Relaxed structures from a DFT study of the aqueous equilibrium [Zn(HO2)(H2O)5]⁺ ⇌ [Zn(HO2)(OH)(H2O)3] + H2O + H⁺; ligand, in any protonation state: peroxide

They can include metastable forms and fragments. Learned potentials proposed many of the starting structures.

A dissolved species (11 H, 7 O and 1 Zn atoms, charge +1, singlet), relaxed in B3LYP-D4 in a continuum of water:
19
pbc="F F F"
Zn 0.014 -0.171 0.1
O -2.373 0.809 -1.164
O -1.848 -0.444 -0.607
O -0.655 0.116 2.156
O 2 0.166 0.822
O 0.262 -2.254 0.586
O -0.128 1.947 -0.316
O 0.99 -0.606 -1.798
H 2.109 0.997 1.312
H 0.416 -0.439 -2.563
H -0.204 0.833 2.631
H -1.004 1.869 -0.77
H 0.163 -2.847 -0.177
H -2.383 0.634 -2.121
H -0.367 -2.582 1.248
H -1.6 0.337 2.2
H 2.319 -0.529 1.421
H 0.494 2.257 -0.993
H 1.795 -0.09 -1.965

A dissolved species (9 H, 6 O and 1 Zn atoms, charge +1, singlet), relaxed in B3LYP-D4 in a continuum of water:
16
pbc="F F F"
Zn 0.182 -0.065 0.11
O -1.753 0.614 2.073
O -0.85 -0.486 1.724
O -0.757 1.853 -0.06
O -0.255 -0.489 -1.872
O 1.22 -1.931 0.242
O 2.018 0.884 0.197
H -2.631 0.218 1.941
H -1.309 1.98 -0.848
H -1.381 1.726 0.696
H -1.026 -0.024 -2.238
H -0.384 -1.427 -2.091
H 0.974 -2.463 1.017
H 1.109 -2.524 -0.521
H 2.778 0.378 -0.137
H 2.064 1.755 -0.233

A dissolved species (7 H, 5 O and 1 Zn atoms, charge +1, singlet), relaxed in B3LYP-D4 in a continuum of water:
13
pbc="F F F"
Zn -0.224 0.319 0.099
O -0.778 0.921 -1.64
O 0.087 0.23 -2.603
O 1.339 -0.904 -0.388
O 0.412 1.727 1.408
O -1.527 -0.64 1.312
H -1.17 -0.977 2.152
H 1.281 -0.918 -1.367
H 0.995 2.414 1.039
H 1.285 -1.829 -0.094
H -2.019 -1.379 0.914
H -0.534 -0.372 -3.047
H 0.853 1.409 2.215

A dissolved species (11 H, 7 O and 1 Zn atoms, charge +1, singlet), relaxed in B3LYP-D4 in a continuum of water:
19
pbc="F F F"
Zn -0.076 0.266 0.134
O -1.427 -1.343 -1.681
O -1.712 -0.077 -0.983
O -1.042 0.782 1.986
O 1.769 0.507 1.16
O -0.174 -1.849 0.726
O -0.034 2.367 -0.313
O 1.111 -0.275 -1.637
H 1.716 0.295 2.107
H 1.868 -0.857 -1.467
H -1.548 1.61 1.942
H -0.362 2.567 -1.205
H 0.676 -2.315 0.744
H -2.235 -1.485 -2.202
H -0.649 -2.201 -0.053
H -1.675 0.111 2.29
H 2.497 -0.036 0.815
H 0.849 2.767 -0.27
H 0.45 -0.834 -2.092

A dissolved species (11 H, 7 O and 1 Zn atoms, charge +1, singlet), relaxed in B3LYP-D4 in a continuum of water:
19
pbc="F F F"
Zn 0.192 -0.083 0.224
O -2.453 1.431 0.002
O -1.362 1.272 -0.936
O 1.397 0.345 -1.475
O -0.487 -1.851 -0.827
O -1.236 -0.109 1.581
O 1.036 1.715 1.058
O 1.813 -1.214 1.019
H -2.112 0.796 0.751
H -1.76 0.74 -1.649
H 0.903 0.589 -2.275
H 1.975 -0.389 -1.743
H -1.437 -2.021 -0.714
H -0.345 -1.822 -1.787
H -1.642 -0.985 1.641
H 0.429 2.18 1.658
H 1.304 2.378 0.401
H 1.588 -2.132 1.24
H 2.194 -0.84 1.831

A dissolved species (9 H, 6 O and 1 Zn atoms, charge +1, singlet), relaxed in B3LYP-D4 in a continuum of water:
16
pbc="F F F"
Zn 0.168 -0.077 0.08
O -1.839 0.565 1.981
O -0.912 -0.522 1.657
O -0.709 1.872 -0.04
O -0.317 -0.456 -1.897
O 1.191 -1.957 0.112
O 2.038 0.803 0.214
H -2.707 0.172 1.783
H -1.215 2.062 -0.845
H -1.373 1.727 0.677
H -1.129 -0.031 -2.222
H -0.384 -1.391 -2.154
H 1.73 -2.097 0.908
H 0.604 -2.73 0.066
H 2.768 0.335 -0.225
H 2.086 1.724 -0.092

A dissolved species (9 H, 6 O and 1 Zn atoms, charge +1, singlet), relaxed in B3LYP-D4 in a continuum of water:
16
pbc="F F F"
Zn 0.185 -0.058 0.136
O -1.776 0.608 2.077
O -0.846 -0.475 1.752
O -0.745 1.865 -0.026
O -0.277 -0.482 -1.841
O 1.202 -1.933 0.286
O 2.029 0.875 0.186
H -2.645 0.196 1.926
H -1.282 2.006 -0.822
H -1.383 1.731 0.716
H -1.067 -0.038 -2.193
H -0.384 -1.424 -2.053
H 0.727 -2.596 0.814
H 1.4 -2.37 -0.558
H 2.785 0.359 -0.142
H 2.078 1.737 -0.258

A dissolved species with 12 outer waters (35 H, 19 O and 1 Zn atoms, charge +1, singlet), relaxed in B3LYP-D4 in a continuum of water:
55
pbc="F F F"
Zn 0.284 0.443 0.184
O -1.471 0.678 -2.176
O -1.252 -0.209 -1.041
O -1.052 1.078 1.706
O 1.912 1.176 1.387
O 0.476 -1.585 0.952
O 0.044 2.394 -0.76
O 1.791 -0.157 -1.236
H 1.58 1.803 2.078
H 1.457 -0.132 -2.165
H -0.656 1.567 2.453
H -0.625 2.086 -1.416
H 0.354 -2.15 0.153
H -0.782 0.373 -2.82
H -0.225 -1.903 1.579
H -1.798 0.527 2.044
H 2.323 0.406 1.858
H 0.815 2.717 -1.302
H 2.58 0.421 -1.202
O -2.217 -4.145 0.224
H -2.044 -3.653 1.06
H -3.169 -4.055 0.069
O -0.473 -2.726 -1.4
H -0.835 -1.794 -1.401
H -1.154 -3.27 -0.939
O -1.521 -2.629 2.454
H -1.362 -3.023 3.325
H -2.183 -1.905 2.587
O 0.605 2.869 3.042
H 0.302 3.577 2.417
H 0.904 3.312 3.85
O 0.236 -2.894 -3.998
H 1.061 -3.397 -4.082
H -0.024 -2.975 -3.042
O 0.601 -0.23 -3.696
H 0.517 -1.192 -3.931
H 0.911 0.225 -4.493
O 3.725 1.755 -0.566
H 3.214 1.68 0.275
H 4.664 1.715 -0.33
O 2.165 3.331 -2.144
H 2.186 2.987 -3.05
H 2.864 2.828 -1.662
O 2.864 -1.206 2.251
H 2.79 -1.449 3.186
H 2.045 -1.553 1.826
O -0.259 4.471 1.033
H -0.259 3.754 0.354
H -1.187 4.735 1.121
O -3.161 -0.511 2.345
H -3.487 -0.641 1.409
H -3.922 -0.241 2.88
O -3.663 -0.861 -0.245
H -2.739 -0.612 -0.566
H -3.75 -1.806 -0.44

A dissolved species with 12 outer waters (35 H, 19 O and 1 Zn atoms, charge +1, singlet), relaxed in B3LYP-D4 in a continuum of water:
55
pbc="F F F"
Zn 0.178 0.29 0.643
O -2.754 1.22 0.186
O -1.668 0.98 -0.737
O 1.15 0.034 -1.166
O -0.582 -1.758 0.436
O -1.174 0.745 2.073
O 0.806 2.332 0.631
O 1.848 -0.382 1.765
H -2.241 1.053 1.077
H -1.918 0.112 -1.183
H 0.791 0.253 -2.059
H 1.811 -0.692 -1.274
H -1.295 -1.964 1.097
H -1.046 -1.798 -0.432
H -1.431 -0.046 2.568
H 0.754 2.69 1.541
H 1.734 2.48 0.311
H 1.912 -1.363 1.748
H 1.873 -0.082 2.715
O 0.172 2.553 3.364
H -0.362 3.176 3.877
H -0.464 1.877 2.963
O -1.531 -1.273 -4.368
H -0.901 -0.525 -4.226
H -2.207 -0.927 -4.971
O 0.215 0.716 -3.648
H 0.929 0.974 -4.25
H -0.279 1.552 -3.438
O 1.939 0.679 4.221
H 1.543 0.147 4.928
H 1.297 1.417 4.061
O 3.056 -1.917 -1.212
H 3.184 -2.495 -1.979
H 2.685 -2.486 -0.496
O 4.203 0.155 0.373
H 4.056 -0.514 -0.325
H 3.427 0.014 0.962
O -4.307 -1.096 0.139
H -3.873 -0.21 0.144
H -5.249 -0.928 0.287
O -2.181 -1.396 -1.757
H -2.072 -1.427 -2.743
H -3.109 -1.582 -1.534
O 3.335 2.659 -0.292
H 3.719 1.755 -0.149
H 3.304 2.773 -1.254
O -1.201 2.828 -2.71
H -1.491 2.266 -1.954
H -2.011 3.042 -3.196
O 1.768 -3.004 0.937
H 0.833 -2.766 0.719
H 1.745 -3.883 1.343
O -2.718 -2.373 1.983
H -3.386 -1.926 1.408
H -2.816 -1.963 2.856

A dissolved species (8 H, 6 O and 1 Zn atoms, singlet), relaxed in B3LYP-D4 in a continuum of water:
15
pbc="F F F"
Zn 0.389 -0.106 0.325
O -1.351 0.292 1.175
O -2.443 -0.528 0.644
O 0.557 1.069 -1.46
O 2.027 -1.024 0.704
O 1.084 1.672 1.49
O -0.622 -1.726 -0.868
H 2.007 -1.909 0.314
H 1.985 1.938 1.247
H -0.303 1.349 -1.816
H -1.512 -1.492 -0.508
H 0.989 0.597 -2.191
H -2.689 -1.079 1.407
H 0.543 2.466 1.351
H -0.66 -1.518 -1.815

A dissolved species (4 H, 4 O and 1 Zn atoms, singlet), relaxed in B3LYP-D4 in a continuum of water:
9
pbc="F F F"
Zn 0.465 -0.69 -0.464
O -0.749 -0.278 1.962
O -0.233 -1.388 1.161
O 0.181 1.313 -0.052
O 1.259 -1.195 -2.053
H 1.476 -0.411 -2.579
H -0.341 1.827 -0.691
H -1.709 -0.438 1.944
H -0.349 1.26 0.772

A dissolved species (6 H, 5 O and 1 Zn atoms, singlet), relaxed in B3LYP-D4 in a continuum of water:
12
pbc="F F F"
Zn -0.407 0.385 0.499
O 1.257 -0.176 1.359
O 2.238 -0.499 0.317
O -1.524 -1.366 0.199
O 0.484 0.585 -1.401
O -1.723 1.646 0.992
H 2.969 0.108 0.525
H -2.355 -1.252 -0.292
H -1.052 -2.086 -0.252
H 0.088 0.049 -2.107
H 1.338 0.15 -1.167
H -1.313 2.456 1.328

A dissolved species (8 H, 6 O and 1 Zn atoms, singlet), relaxed in B3LYP-D4 in a continuum of water:
15
pbc="F F F"
Zn -0.371 0.438 0.078
O -1.289 -1.148 -0.657
O -0.274 -2.201 -0.792
O -0.015 -0.726 2.037
O -0.45 1.505 -1.895
O -0.723 2.095 0.951
O 1.595 -0.265 -0.383
H -0.852 -1.108 2.349
H -0.722 1.966 1.91
H 0.063 2.33 -1.908
H -0.375 -2.708 0.032
H 1.963 0.142 -1.183
H -0.115 0.987 -2.643
H 0.273 -0.146 2.76
H 1.29 -1.161 -0.657

A dissolved species (6 H, 5 O and 1 Zn atoms, singlet), relaxed in B3LYP-D4 in a continuum of water:
12
pbc="F F F"
Zn -0.387 -0.141 0.627
O 1.122 -1.231 -0.672
O 0.47 -1.402 -1.953
O -1.548 -0.25 -0.892
O -0.211 -0.706 2.405
O 0.628 1.681 0.562
H 1.87 -0.64 -0.881
H -1.767 0.632 -1.228
H -0.419 -0.935 -1.743
H -0.73 -1.506 2.569
H 0.381 2.277 -0.165
H 0.592 2.221 1.37

A dissolved species with 12 outer waters (32 H, 18 O and 1 Zn atoms, singlet), relaxed in B3LYP-D4 in a continuum of water:
51
pbc="F F F"
Zn -0.356 -1.273 1.369
O -2.011 -0.92 2.441
O -3.061 -1.905 2.19
O -0.469 -0.276 -0.425
O 1.306 -2.219 1.833
O 0.568 0.556 2.185
O -1.293 -3.069 0.516
H 1.125 -3.165 1.929
H 0.981 0.334 3.048
H -1.411 -0.225 -0.755
H -2.183 -2.924 0.9
H 0.054 -0.724 -1.143
H -3.116 -2.377 3.038
H 0.044 1.388 2.273
H -1.383 -3.035 -0.469
O -2.969 0.198 -1.208
H -3.127 0.686 -0.36
H -2.69 0.868 -1.865
O 1.026 -1.476 -2.306
H 1.198 -0.643 -2.813
H 1.781 -1.62 -1.685
O 2.885 0.831 0.576
H 2.067 0.809 1.119
H 2.971 -0.092 0.24
O 2.815 -1.801 -0.26
H 3.599 -2.369 -0.243
H 2.263 -2.046 0.557
O 1.918 -0.928 4.076
H 1.78 -1.508 3.269
H 2.868 -0.743 4.101
O -3.177 1.221 1.34
H -2.754 0.424 1.773
H -2.53 1.934 1.518
O 1.189 0.951 -3.57
H 0.259 1.251 -3.498
H 1.674 1.502 -2.915
O -1.293 -2.996 -2.223
H -2.003 -2.427 -2.558
H -0.469 -2.471 -2.35
O -0.908 2.843 1.89
H -0.726 3.699 2.305
H -0.59 2.911 0.953
O 2.433 2.415 -1.536
H 2.685 1.845 -0.756
H 3.104 3.109 -1.602
O -0.181 2.479 -0.682
H -0.197 1.504 -0.532
H 0.743 2.656 -0.971
O -1.509 1.89 -2.997
H -1.847 2.634 -3.518
H -1.085 2.293 -2.199

A dissolved species with 12 outer waters (30 H, 17 O and 1 Zn atoms, singlet), relaxed in B3LYP-D4 in a continuum of water:
48
pbc="F F F"
Zn 0.234 0.631 -0.892
O 1.713 0.363 0.381
O 2.855 -0.265 -0.278
O -0.265 -1.19 -1.687
O 0.911 1.683 -2.499
O -1.436 1.366 -0.302
H 3.554 -0.244 0.439
H -1.097 -1.567 -1.288
H 0.461 -1.844 -1.513
H 0.289 1.565 -3.27
H 1.816 1.378 -2.77
H -1.397 2.226 0.161
O -3.967 2.217 2.27
H -4.807 2.433 1.838
H -3.708 1.334 1.903
O -1.311 -0.826 3.354
H -1.612 -1.598 3.857
H -0.491 -1.126 2.887
O -1.796 3.687 1.346
H -2.615 3.249 1.683
H -2.11 4.469 0.868
O -2.935 -0.121 1.226
H -2.32 0.446 0.656
H -2.386 -0.397 1.999
O -1.004 1.405 -4.35
H -0.996 0.536 -4.779
H -1.765 1.372 -3.709
O 3.249 -1.88 3.403
H 3.532 -2.807 3.368
H 2.387 -1.853 2.916
O -2.558 -2.104 -0.615
H -2.766 -1.456 0.108
H -2.457 -2.959 -0.17
O 0.935 -1.564 1.982
H 1.209 -0.818 1.356
H 0.726 -2.314 1.404
O 1.938 -2.663 -1.166
H 1.861 -3.305 -0.444
H 2.367 -1.867 -0.763
O 4.619 -0.233 1.713
H 4.214 -0.866 2.36
H 5.477 -0.618 1.478
O 3.434 0.787 -2.743
H 3.558 0.03 -3.335
H 3.322 0.393 -1.843
O -2.948 1.354 -2.46
H -3.503 2.147 -2.471
H -2.407 1.415 -1.611

A dissolved species with 12 outer waters (34 H, 19 O and 1 Zn atoms, singlet), relaxed in B3LYP-D4 in a continuum of water:
54
pbc="F F F"
Zn 0.595 -0.207 0.207
O -1.325 0.409 0.774
O -2.171 0.448 -0.416
O 0.18 1.148 -1.49
O 2.298 -0.977 -0.529
O 1.58 1.436 1.227
O -0.575 -1.914 -0.724
H 2.075 -1.735 -1.095
H 2.202 1.932 0.635
H -0.796 1.075 -1.501
H -1.354 -1.508 -1.137
H 0.516 0.928 -2.388
H -2.97 0.946 -0.09
H 0.879 2.079 1.471
H -0.049 -2.364 -1.434
O 0.724 -1.242 2.134
H 0.136 -2.032 2.104
H 1.648 -1.584 2.17
O -3.221 0.627 4.517
H -2.442 0.606 5.093
H -3.028 -0.024 3.795
O -1.194 -3.202 1.686
H -1.867 -2.558 2.007
H -1.045 -2.919 0.758
O 3.376 -1.845 1.696
H 3.052 -1.555 0.783
H 3.612 -2.779 1.602
O -2.79 -1.031 2.382
H -2.22 -0.466 1.762
H -3.66 -1.076 1.956
O -3.337 2.871 2.886
H -3.288 2.12 3.525
H -2.42 2.956 2.536
O 3.542 0.599 -2.099
H 3.082 -0.068 -1.453
H 4.413 0.231 -2.306
O 1.516 0.611 -3.85
H 2.36 0.637 -3.32
H 1.565 1.357 -4.466
O -0.841 2.82 1.637
H -0.898 3.444 0.898
H -1.096 1.92 1.25
O 3.341 2.715 -0.418
H 3.48 2.008 -1.1
H 2.908 3.441 -0.891
O 1.197 -3.043 -2.394
H 1.23 -4.009 -2.462
H 1.201 -2.702 -3.326
O -4.326 1.716 0.617
H -4.022 2.166 1.449
H -4.688 2.425 0.064
O 1.232 -1.908 -4.86
H 1.314 -0.964 -4.571
H 0.371 -1.963 -5.301
